Relaxed point defects in Y3BiO6 (R-3)

Each is one defect in a periodic cell, named by the atoms that it adds and removes. Nearby atoms may have rearranged, and its site needn't be the most stable one. Unless it was free, the lattice is the bulk crystal's, which may come from another functional.

Cu in place of one Y atom (Bi6CuO36Y17, charge -2), loosely relaxed in r2SCAN:
60
Lattice="4.843 -8.3884 0 -4.843 -8.3884 0 0 0 -11.4793" pbc="T T T"
Bi -0.056 -16.614 -11.315
O -1.214 -12.53 -10.898
O 1.943 -11.495 -10.719
O -0.877 -9.266 -10.66
O 2.91 -8.658 -10.359
Y 0.919 -7.84 -10.079
Y 1.543 -3.71 -10.106
Y -2.455 -5.323 -10.006
O 0.618 -1.577 -9.971
O -3.927 -7 -9.551
Bi -0.028 -11.257 -9.511
O -0.597 -4.078 -9.381
O 1.824 -5.902 -9.291
Y 3.302 -10.424 -9.111
O -1.076 -6.952 -9.149
Y -2.516 -8.714 -9.028
Cu -1.08 -14.786 -8.86
O -2.182 -10.97 -8.394
O 1.221 -9.432 -8.412
O 1.325 -12.697 -8.301
Bi 0.081 -5.581 -7.71
O 3.67 -10.107 -6.894
O -0.788 -14.876 -6.784
O -2.757 -8.59 -6.824
Y 0.949 -13.395 -6.295
Y 1.516 -9.288 -6.263
Y -2.374 -10.86 -6.201
O 0.694 -7.166 -6.12
O -1.627 -5.367 -6.077
O 1.086 -4.242 -6.044
Bi 0.011 -16.736 -5.761
O -0.6 -9.583 -5.457
O -1.007 -12.511 -5.383
O 1.739 -11.414 -5.371
Y -1.428 -7.478 -5.259
Y 2.416 -5.91 -5.261
Y -0.875 -3.365 -5.24
O 2.773 -8.191 -4.577
O -3.587 -6.709 -4.62
O 0.885 -1.905 -4.582
Bi 0.045 -11.14 -3.842
O -1.191 -7.323 -3.066
O 2.023 -5.785 -3.075
O -0.912 -3.645 -3.039
Y 2.467 -8.059 -2.365
Y -3.382 -6.515 -2.411
Y 0.876 -2.16 -2.368
O 0.67 -12.757 -2.314
O -1.714 -10.916 -2.306
O 1.06 -9.825 -2.178
Bi -0.025 -5.582 -1.93
O -0.67 -15.141 -1.642
O -3.145 -8.604 -1.555
Y -1.471 -13.027 -1.481
O 3.818 -9.687 -1.506
Y 2.372 -11.49 -1.391
Y -0.94 -8.969 -1.382
O 0.798 -7.427 -0.816
O -2.113 -5.453 -0.772
O 1.167 -3.901 -0.837

Cu in place of one Y atom (Bi6CuO36Y17, atomic moments summing to 1.9 μB), loosely relaxed in r2SCAN:
60
Lattice="4.843 -8.3884 0 -4.843 -8.3884 0 0 0 -11.4793" pbc="T T T"
Bi 0.001 -16.732 -11.421
O 2.004 -11.493 -10.662
O -0.798 -9.322 -10.681
O -1.207 -12.824 -10.63
O 3.03 -8.492 -10.299
Y 0.973 -7.797 -10.071
O -3.576 -7.181 -10.14
Y -2.389 -5.333 -10.087
Y 1.474 -3.715 -10.061
O 0.646 -1.579 -9.998
Bi 0.005 -11.213 -9.524
O -0.632 -4.04 -9.267
O -0.997 -6.953 -9.158
O 1.845 -5.857 -9.171
Y 3.362 -10.329 -9.103
Y -2.409 -8.737 -9.08
Cu -1.084 -14.005 -8.806
O 0.78 -13.21 -8.499
O -2.144 -10.988 -8.419
O 1.266 -9.434 -8.425
Bi 0.051 -5.596 -7.635
O -0.94 -14.82 -6.935
O 3.659 -10.085 -6.889
O -2.772 -8.58 -6.873
Y 0.878 -13.433 -6.282
Y -2.402 -10.85 -6.21
Y 1.472 -9.266 -6.24
O -1.708 -5.358 -6.135
O 0.63 -7.165 -6.032
O 1.046 -4.225 -5.976
Bi 4.818 -8.359 -5.825
O 1.675 -11.425 -5.472
O -1.041 -12.514 -5.375
O -0.65 -9.599 -5.393
Y -1.494 -7.487 -5.252
Y -0.932 -3.351 -5.251
Y 2.393 -5.904 -5.228
O 2.788 -8.205 -4.588
O -3.666 -6.67 -4.608
O 0.834 -1.805 -4.617
Bi 0.025 -11.183 -3.836
O -1.261 -7.328 -3.04
O 2.179 -5.805 -3.007
O -0.91 -3.609 -3.048
Y 2.479 -8.061 -2.375
Y -3.365 -6.493 -2.399
Y 0.9 -2.206 -2.418
O -1.696 -10.939 -2.259
O 0.65 -12.778 -2.211
O 1.074 -9.813 -2.183
Bi 0.006 -5.585 -1.971
O -0.622 -15.206 -1.47
O 3.848 -9.709 -1.501
O -3.181 -8.628 -1.499
Y -1.457 -13.069 -1.369
Y 2.384 -11.495 -1.384
Y -0.906 -8.956 -1.392
O 0.804 -7.399 -0.808
O -1.995 -5.381 -0.817
O 1.203 -3.938 -0.797

Cu in place of one Y atom (Bi6CuO36Y17, charge +2), relaxed in r2SCAN:
60
Lattice="4.843 -8.3884 0 -4.843 -8.3884 0 0 0 -11.4793" pbc="T T T"
Bi -0.005 -16.754 -11.46
O -1.261 -12.894 -10.557
O 2.013 -11.475 -10.636
O -0.761 -9.273 -10.645
O 3.122 -8.385 -10.303
O -3.61 -7.206 -10.275
Y 0.982 -7.785 -10.058
Y -2.413 -5.307 -10.089
O 0.62 -1.536 -10.115
Y 1.466 -3.707 -10.035
Bi -0.001 -11.201 -9.514
O -0.631 -4.031 -9.16
Y 3.352 -10.295 -9.09
Y -2.422 -8.718 -9.089
O -1.024 -6.911 -9.134
O 1.83 -5.817 -8.953
Cu -1.085 -13.993 -8.814
O 0.781 -13.219 -8.517
O -2.183 -10.922 -8.466
O 1.295 -9.43 -8.465
Bi 0.018 -5.593 -7.616
O -0.89 -14.871 -6.957
O 3.662 -10.033 -6.882
O -2.814 -8.562 -6.878
Y 0.875 -13.42 -6.3
Y -2.411 -10.829 -6.244
Y 1.467 -9.263 -6.246
O -1.67 -5.353 -6.216
O 0.602 -7.126 -6.093
O 0.997 -4.245 -6.092
Bi 4.814 -8.337 -5.809
O 1.673 -11.422 -5.454
O -1.068 -12.509 -5.432
O -0.654 -9.592 -5.402
Y -1.517 -7.505 -5.234
Y 2.409 -5.907 -5.248
Y -0.939 -3.308 -5.246
O 2.738 -8.184 -4.61
O -3.629 -6.616 -4.61
O 0.85 -1.854 -4.625
Bi -0.005 -11.194 -3.839
O -1.303 -7.364 -3.01
O 2.234 -5.806 -3.009
O -0.908 -3.557 -3.026
Y 2.458 -8.042 -2.383
Y -3.354 -6.469 -2.389
Y 0.913 -2.229 -2.404
O 0.634 -12.781 -2.177
O -1.704 -10.931 -2.202
O 1.081 -9.808 -2.2
Bi 0.006 -5.577 -1.96
O -0.607 -15.258 -1.366
Y 2.374 -11.499 -1.376
O 3.876 -9.668 -1.402
Y -0.893 -8.958 -1.375
O -3.239 -8.621 -1.39
Y -1.469 -13.08 -1.339
O 0.811 -7.379 -0.793
O -1.965 -5.36 -0.815
O 1.19 -3.976 -0.775

Cu in place of one Y atom (Bi6CuO36Y17, charge +4), loosely relaxed in r2SCAN:
60
Lattice="4.843 -8.3884 0 -4.843 -8.3884 0 0 0 -11.4793" pbc="T T T"
Bi 0.002 -16.771 -11.452
O 2.019 -11.473 -10.674
O -0.769 -9.292 -10.678
O -1.244 -12.944 -10.563
O 3.126 -8.417 -10.308
O -3.595 -7.226 -10.289
Y 0.995 -7.808 -10.068
Y -2.436 -5.319 -10.103
O 0.63 -1.546 -10.107
Y 1.483 -3.702 -10.041
Bi 0.01 -11.196 -9.535
O -1.011 -6.916 -9.164
O -0.626 -4.049 -9.197
Y 3.352 -10.327 -9.094
Y -2.399 -8.726 -9.092
O 1.844 -5.817 -8.965
Cu -1.092 -13.948 -8.799
O 0.774 -13.206 -8.493
O 1.271 -9.453 -8.451
O -2.154 -10.946 -8.446
Bi 0.014 -5.602 -7.647
O -0.934 -14.718 -6.921
O 3.559 -10.132 -6.84
O -2.683 -8.619 -6.835
Y 0.876 -13.448 -6.276
Y -2.418 -10.837 -6.231
Y 1.488 -9.26 -6.232
O -1.687 -5.328 -6.192
O 0.598 -7.168 -6.083
O 1.035 -4.241 -6.073
Bi 4.824 -8.362 -5.858
O -1.006 -12.459 -5.198
O 1.603 -11.417 -5.196
O -0.619 -9.671 -5.177
Y -1.504 -7.479 -5.227
Y 2.373 -5.916 -5.234
Y -0.907 -3.344 -5.228
O 0.797 -1.805 -4.659
O 2.816 -8.158 -4.647
O -3.651 -6.704 -4.65
Bi -0.005 -11.193 -3.815
O -1.288 -7.295 -2.995
O 2.169 -5.844 -2.978
O -0.833 -3.621 -3.002
O 0.601 -12.705 -2.418
O -1.613 -10.952 -2.425
O 1.021 -9.898 -2.441
Y 2.481 -8.053 -2.421
Y -3.358 -6.504 -2.425
Y 0.904 -2.227 -2.438
Bi 0.01 -5.589 -1.926
O -0.591 -15.258 -1.388
Y 2.408 -11.508 -1.396
O 3.859 -9.677 -1.429
Y -0.903 -8.931 -1.383
O -3.229 -8.655 -1.421
Y -1.479 -13.116 -1.338
O 0.841 -7.519 -0.851
O -2.093 -5.324 -0.871
O 1.301 -3.899 -0.819

Cu in place of one Y atom (Bi6CuO36Y17, charge -4), loosely relaxed in r2SCAN:
60
Lattice="4.843 -8.3884 0 -4.843 -8.3884 0 0 0 -11.4793" pbc="T T T"
Bi -0.033 -16.586 -11.272
O -1.168 -12.526 -10.865
O 1.966 -11.432 -10.658
O -0.908 -9.259 -10.633
O 2.974 -8.579 -10.24
Y 0.934 -7.832 -10.126
Y 1.544 -3.674 -10.143
Y -2.49 -5.31 -9.98
O 0.626 -1.55 -9.904
Bi -0.026 -11.217 -9.48
O -3.939 -6.985 -9.394
O 1.862 -5.881 -9.365
O -0.599 -4.058 -9.387
O -1.076 -6.949 -9.209
Y 3.325 -10.397 -9.084
Y -2.513 -8.697 -8.979
Cu -1.038 -14.795 -8.933
O -2.157 -10.935 -8.378
O 1.251 -9.432 -8.402
O 1.231 -12.69 -8.299
Bi 0.111 -5.591 -7.786
O 3.716 -10.066 -6.862
O -2.808 -8.575 -6.781
O -0.827 -14.945 -6.727
Y 0.913 -13.424 -6.304
Y 1.53 -9.304 -6.254
O -1.675 -5.392 -6.3
Y -2.372 -10.835 -6.186
O 0.727 -7.202 -6.238
O 1.105 -4.209 -6.196
Bi 0.003 -16.743 -5.663
O -0.587 -9.554 -5.495
O -1.04 -12.519 -5.394
O 1.762 -11.468 -5.42
Y -1.379 -7.412 -5.265
Y 2.341 -5.91 -5.249
Y -0.854 -3.464 -5.238
O -3.534 -6.642 -4.601
O 0.903 -1.995 -4.555
O 2.702 -8.215 -4.533
Bi 0.068 -11.148 -3.832
O -1.284 -7.522 -3.057
O 2.211 -5.789 -3.046
O -1.028 -3.443 -3.022
Bi -0.049 -5.57 -2.721
O 0.621 -12.766 -2.369
O -1.67 -10.898 -2.35
Y 2.471 -8.098 -2.277
Y -3.41 -6.534 -2.346
Y 0.879 -2.147 -2.297
O 1.09 -9.921 -2.167
O -0.665 -15.159 -1.564
Y -1.504 -13.003 -1.457
O -3.154 -8.631 -1.48
O 3.827 -9.668 -1.355
Y -0.896 -8.964 -1.359
Y 2.366 -11.582 -1.33
O 0.881 -7.624 -0.806
O 1.283 -3.726 -0.812
O -2.433 -5.464 -0.677

Cu in place of one Y atom (Bi6CuO36Y17, charge -3, atomic moments summing to 0.7 μB), loosely relaxed in r2SCAN:
60
Lattice="4.843 -8.3884 0 -4.843 -8.3884 0 0 0 -11.4793" pbc="T T T"
Bi -0.023 -16.621 -11.279
O -1.228 -12.472 -10.951
O 1.973 -11.472 -10.73
O -0.851 -9.283 -10.66
O 2.982 -8.546 -10.169
Y 1.537 -3.659 -10.157
Y 0.932 -7.876 -10.102
Y -2.364 -5.33 -10.061
O -3.596 -7.102 -9.862
O 0.65 -1.567 -9.926
Bi 0.004 -11.301 -9.526
O 1.761 -5.855 -9.491
O -0.581 -4.051 -9.405
Y 3.332 -10.401 -9.067
O -0.968 -6.966 -9.091
Y -2.432 -8.724 -8.99
O 1.289 -12.827 -8.383
O -2.156 -11.019 -8.395
O 1.192 -9.484 -8.424
Cu 3.056 -6.225 -8.233
Bi 0.11 -5.549 -7.721
O 3.618 -10.194 -6.863
O -2.708 -8.599 -6.778
O -0.823 -14.854 -6.701
Y 0.941 -13.4 -6.329
Y 1.513 -9.309 -6.278
Y -2.376 -10.862 -6.209
O 0.662 -7.162 -6.163
O -1.599 -5.35 -6.206
O 1.084 -4.258 -5.984
O -1.019 -12.505 -5.364
O 1.705 -11.456 -5.397
O -0.589 -9.598 -5.443
Bi -4.822 -8.354 -5.367
Y -1.412 -7.468 -5.311
Y -0.894 -3.391 -5.275
Y 2.375 -5.907 -5.234
O -3.472 -6.523 -4.675
O 2.582 -8.239 -4.581
O 0.91 -1.995 -4.611
Bi 0.047 -11.149 -3.856
O -1.213 -7.352 -3.086
O 2.058 -5.803 -3.062
O -0.924 -3.661 -3.067
Y 2.497 -8.082 -2.366
Y -3.412 -6.543 -2.449
Y 0.853 -2.134 -2.396
O 0.658 -12.779 -2.316
O -1.731 -10.903 -2.332
O 1.054 -9.834 -2.158
Bi -0.029 -5.591 -1.97
O -0.672 -15.125 -1.582
Y -1.474 -13.026 -1.508
O 3.786 -9.738 -1.501
O -3.139 -8.612 -1.512
Y 2.367 -11.507 -1.41
Y -0.937 -8.972 -1.388
O 1.134 -3.885 -0.877
O 0.803 -7.438 -0.828
O -2.071 -5.435 -0.831

Cu in place of one Y atom (Bi6CuO36Y17, charge -1, atomic moments summing to 1 μB), loosely relaxed in r2SCAN:
60
Lattice="4.843 -8.3884 0 -4.843 -8.3884 0 0 0 -11.4793" pbc="T T T"
Bi 0.012 -16.633 -11.391
O -1.217 -12.602 -10.866
O 1.968 -11.391 -10.719
O -0.881 -9.278 -10.669
Y 0.878 -7.842 -10.06
Y 1.545 -3.717 -10.087
O 3.098 -8.271 -10.027
Y -2.453 -5.305 -10
O 0.632 -1.587 -10.004
Bi -0.023 -11.255 -9.515
O -3.972 -7.017 -9.496
O -0.596 -4.069 -9.395
O -1.084 -6.951 -9.191
Y 3.335 -10.395 -9.117
O 1.826 -5.943 -9.129
Y -2.516 -8.725 -9.025
Cu 3.692 -6.745 -8.844
O -2.18 -10.972 -8.397
O 1.233 -9.443 -8.449
O 1.329 -12.692 -8.316
Bi 0.032 -5.569 -7.672
O -0.819 -14.868 -6.924
O 3.667 -10.128 -6.915
O -2.762 -8.605 -6.825
Y 0.948 -13.39 -6.315
Y 1.5 -9.299 -6.277
Y -2.381 -10.872 -6.208
O 0.677 -7.171 -6.14
O -1.652 -5.368 -6.026
O 1.066 -4.247 -6.031
Bi -4.827 -8.372 -5.778
O -0.606 -9.594 -5.463
O -1.014 -12.543 -5.413
O 1.727 -11.413 -5.37
Y -1.441 -7.491 -5.251
Y 2.4 -5.916 -5.271
Y -0.894 -3.363 -5.22
O 2.775 -8.189 -4.612
O -3.631 -6.723 -4.644
O 0.856 -1.869 -4.588
Bi 0.028 -11.16 -3.851
O -1.199 -7.313 -3.061
O 2.007 -5.8 -3.08
O -0.897 -3.638 -3.011
Y 2.461 -8.054 -2.397
Y -3.383 -6.5 -2.442
Y 0.878 -2.178 -2.364
O 0.662 -12.761 -2.315
O -1.725 -10.923 -2.293
O 1.06 -9.827 -2.223
Bi -0.021 -5.586 -1.908
O -0.666 -15.158 -1.653
O -3.141 -8.607 -1.58
Y -1.472 -13.04 -1.474
Y 2.359 -11.499 -1.395
O 3.8 -9.68 -1.424
Y -0.927 -8.974 -1.395
O 0.842 -7.451 -0.792
O -2.14 -5.434 -0.762
O 1.18 -3.916 -0.823

Cu in place of one Y atom (Bi6CuO36Y17, charge +1, atomic moments summing to 1 μB), loosely relaxed in r2SCAN:
60
Lattice="4.843 -8.3884 0 -4.843 -8.3884 0 0 0 -11.4793" pbc="T T T"
Bi 0.006 -16.764 -11.456
O -0.767 -9.338 -10.653
O -1.2 -12.773 -10.617
O 1.974 -11.477 -10.644
O 3.115 -8.424 -10.345
O -3.62 -7.212 -10.27
Y 0.983 -7.765 -10.068
Y -2.398 -5.32 -10.093
Y 1.465 -3.728 -10.067
O 0.633 -1.537 -10.123
Bi -0.001 -11.205 -9.489
O -0.643 -4.012 -9.263
O -1.026 -6.943 -9.206
O 1.845 -5.84 -9.161
Y 3.361 -10.309 -9.105
Y -2.414 -8.724 -9.096
Cu -1.086 -14.011 -8.788
O 0.781 -13.266 -8.507
O -2.215 -10.951 -8.451
O 1.33 -9.371 -8.457
Bi 0.027 -5.589 -7.611
O -0.947 -14.829 -6.92
O 3.67 -10.083 -6.896
O -2.779 -8.557 -6.887
Y 0.881 -13.442 -6.279
Y -2.423 -10.841 -6.226
Y 1.482 -9.245 -6.249
O -1.709 -5.353 -6.109
O 0.623 -7.152 -6.021
O 1.031 -4.229 -5.991
Bi 4.818 -8.355 -5.818
O 1.664 -11.414 -5.476
O -1.045 -12.5 -5.387
O -0.651 -9.604 -5.415
Y -1.503 -7.495 -5.236
Y 2.395 -5.898 -5.219
Y -0.94 -3.333 -5.242
O 2.783 -8.209 -4.58
O -3.676 -6.671 -4.59
O 0.847 -1.804 -4.608
Bi 0.015 -11.177 -3.863
O -1.31 -7.382 -3.005
O 2.243 -5.824 -2.977
O -0.92 -3.546 -3.02
Y 2.469 -8.055 -2.374
Y -3.353 -6.485 -2.391
Y 0.908 -2.229 -2.42
O 0.647 -12.792 -2.204
O -1.704 -10.928 -2.234
O 1.089 -9.804 -2.17
Bi 0.008 -5.585 -1.986
O -0.599 -15.258 -1.356
Y -1.448 -13.053 -1.352
Y 2.363 -11.499 -1.375
O 3.888 -9.675 -1.405
Y -0.888 -8.972 -1.368
O -3.234 -8.631 -1.388
O 0.792 -7.379 -0.812
O -1.969 -5.359 -0.824
O 1.195 -3.978 -0.809

Cu in place of one Y atom (Bi6CuO36Y17, charge +3, atomic moments summing to 1 μB), loosely relaxed in r2SCAN:
60
Lattice="4.843 -8.3884 0 -4.843 -8.3884 0 0 0 -11.4793" pbc="T T T"
Bi -4.835 -8.384 -11.453
O 1.969 -11.46 -10.692
O -0.782 -9.348 -10.7
O -1.185 -12.825 -10.629
O 3.132 -8.434 -10.33
O -3.612 -7.224 -10.268
Y 1.001 -7.8 -10.066
Y -2.433 -5.31 -10.1
Y 1.489 -3.708 -10.065
O 0.634 -1.536 -10.112
Bi -0.003 -11.212 -9.514
O -0.631 -4.032 -9.289
O -1.013 -6.931 -9.232
O 1.826 -5.843 -9.171
Y 3.343 -10.343 -9.105
Y -2.379 -8.738 -9.098
Cu -1.099 -13.98 -8.789
O 0.787 -13.235 -8.482
O -2.192 -10.964 -8.426
O 1.301 -9.4 -8.434
Bi 0.026 -5.592 -7.667
O -0.972 -14.69 -6.882
O 3.562 -10.176 -6.856
O -2.656 -8.604 -6.849
Y 0.873 -13.445 -6.255
Y -2.425 -10.829 -6.21
Y 1.498 -9.249 -6.227
O -1.731 -5.328 -6.085
O 0.614 -7.19 -6.019
O 1.069 -4.218 -5.967
Bi 4.82 -8.364 -5.852
O -1 -12.453 -5.177
O 1.602 -11.397 -5.183
O -0.619 -9.671 -5.169
Y -1.5 -7.467 -5.233
Y 2.367 -5.92 -5.215
Y -0.911 -3.364 -5.231
O 2.856 -8.185 -4.62
O -3.698 -6.746 -4.631
O 0.796 -1.767 -4.63
Bi 0.003 -11.182 -3.82
O -1.3 -7.294 -2.99
O 2.16 -5.855 -2.958
O -0.828 -3.614 -2.992
O 0.606 -12.699 -2.429
O -1.608 -10.947 -2.433
O 1.031 -9.901 -2.43
Y 2.488 -8.048 -2.416
Y -3.364 -6.506 -2.431
Y 0.905 -2.219 -2.439
Bi 0.012 -5.592 -1.923
O -0.583 -15.255 -1.381
Y -1.469 -13.1 -1.352
Y 2.41 -11.522 -1.393
O 3.858 -9.678 -1.431
Y -0.905 -8.94 -1.388
O -3.227 -8.651 -1.415
O 0.826 -7.532 -0.86
O -2.1 -5.331 -0.872
O 1.302 -3.9 -0.84
